Relaxed structures: In0.125Ga0.875As0.125Sb0.875/In0.4375Al0.5625Sb on GaSb(001)

Each layer is strained to the substrate's lattice, and an alloy is one quasirandom cell.

A superlattice of the two layers (Al14As3Ga21In13Sb45), relaxed in r2SCAN:
96
Lattice="8.6394 0 0 0 8.6394 0 0 0 37.8808" pbc="T T T"
Ga 8.631 4.325 0.696
Ga 4.329 4.321 0.762
In 0.089 8.628 0.785
Ga 4.244 8.632 0.863
Sb 2.144 4.304 2.242
As 2.238 0.014 2.33
Sb 6.498 4.331 2.28
Sb 6.42 8.629 2.365
Ga 2.179 6.559 3.687
Ga 2.168 2.08 3.755
Ga 6.494 2.176 3.835
Ga 6.479 6.462 3.846
Sb 4.31 2.155 5.32
Sb 0.056 6.496 5.277
Sb 4.278 6.482 5.288
Sb 0.027 2.143 5.358
Ga 4.282 4.333 6.808
Ga 0.046 4.364 6.848
Ga 4.299 8.622 6.838
Ga 0.025 8.593 6.875
Sb 6.452 4.425 8.309
Sb 6.463 8.53 8.34
Sb 2.194 4.342 8.403
Sb 2.178 8.621 8.426
Ga 2.18 2.177 9.9
In 6.468 2.16 9.923
Ga 2.256 6.467 9.988
Ga 6.353 6.475 9.994
Sb 8.638 6.415 11.408
Sb 4.216 2.143 11.541
Sb 0.109 2.232 11.498
As 4.289 6.495 11.459
Ga 4.29 4.437 12.891
Ga 0.025 4.352 13.03
Ga 4.215 8.525 12.981
In 0.116 8.613 13.114
Sb 6.43 4.338 14.462
Sb 2.21 4.366 14.518
Sb 6.351 8.622 14.54
As 2.308 8.593 14.584
Ga 2.251 2.073 15.937
Ga 6.393 2.175 16.01
Ga 6.43 6.465 16.033
Ga 2.236 6.566 16.027
Sb 0.017 2.135 17.382
Sb 0.005 6.507 17.44
Sb 4.303 2.15 17.641
Sb 4.339 6.488 17.648
In 0.01 4.307 19.131
In 8.609 0.015 19.187
Al 4.312 4.323 19.177
Al 4.341 8.636 19.218
Sb 6.4 4.309 20.81
Sb 2.241 4.385 20.792
Sb 2.231 8.572 20.811
Sb 6.401 0.014 20.891
Al 6.44 2.189 22.416
Al 2.192 6.468 22.408
Al 6.448 6.454 22.389
In 2.197 2.168 22.468
Sb 8.634 6.395 23.905
Sb 8.532 2.247 24.026
Sb 4.326 6.474 24.003
Sb 4.43 2.163 24.134
Al 4.345 4.356 25.616
Al 8.604 4.359 25.616
Al 4.353 8.601 25.609
In 8.602 8.604 25.621
Sb 2.164 4.327 27.113
Sb 2.257 0 27.196
Sb 6.463 4.42 27.212
Sb 6.376 8.544 27.296
In 2.22 2.19 28.907
In 6.428 2.183 28.895
In 2.212 6.457 28.913
Al 6.429 6.459 28.9
Sb 8.54 6.471 30.456
Sb 8.638 2.168 30.561
Sb 4.424 6.465 30.633
Sb 4.331 2.169 30.74
Al 4.366 4.351 32.237
Al 4.353 8.603 32.228
In 8.6 8.602 32.234
In 8.58 4.356 32.259
Sb 2.255 4.432 33.801
Sb 2.245 8.53 33.822
Sb 6.386 8.632 33.941
Sb 6.365 4.324 33.975
In 2.212 2.175 35.416
Al 6.416 2.144 35.503
Al 2.211 6.465 35.474
Al 6.424 6.492 35.52
Sb 8.578 2.222 37.012
Sb 0.017 6.413 36.966
Sb 4.296 6.502 37.135
Sb 4.366 2.13 37.181
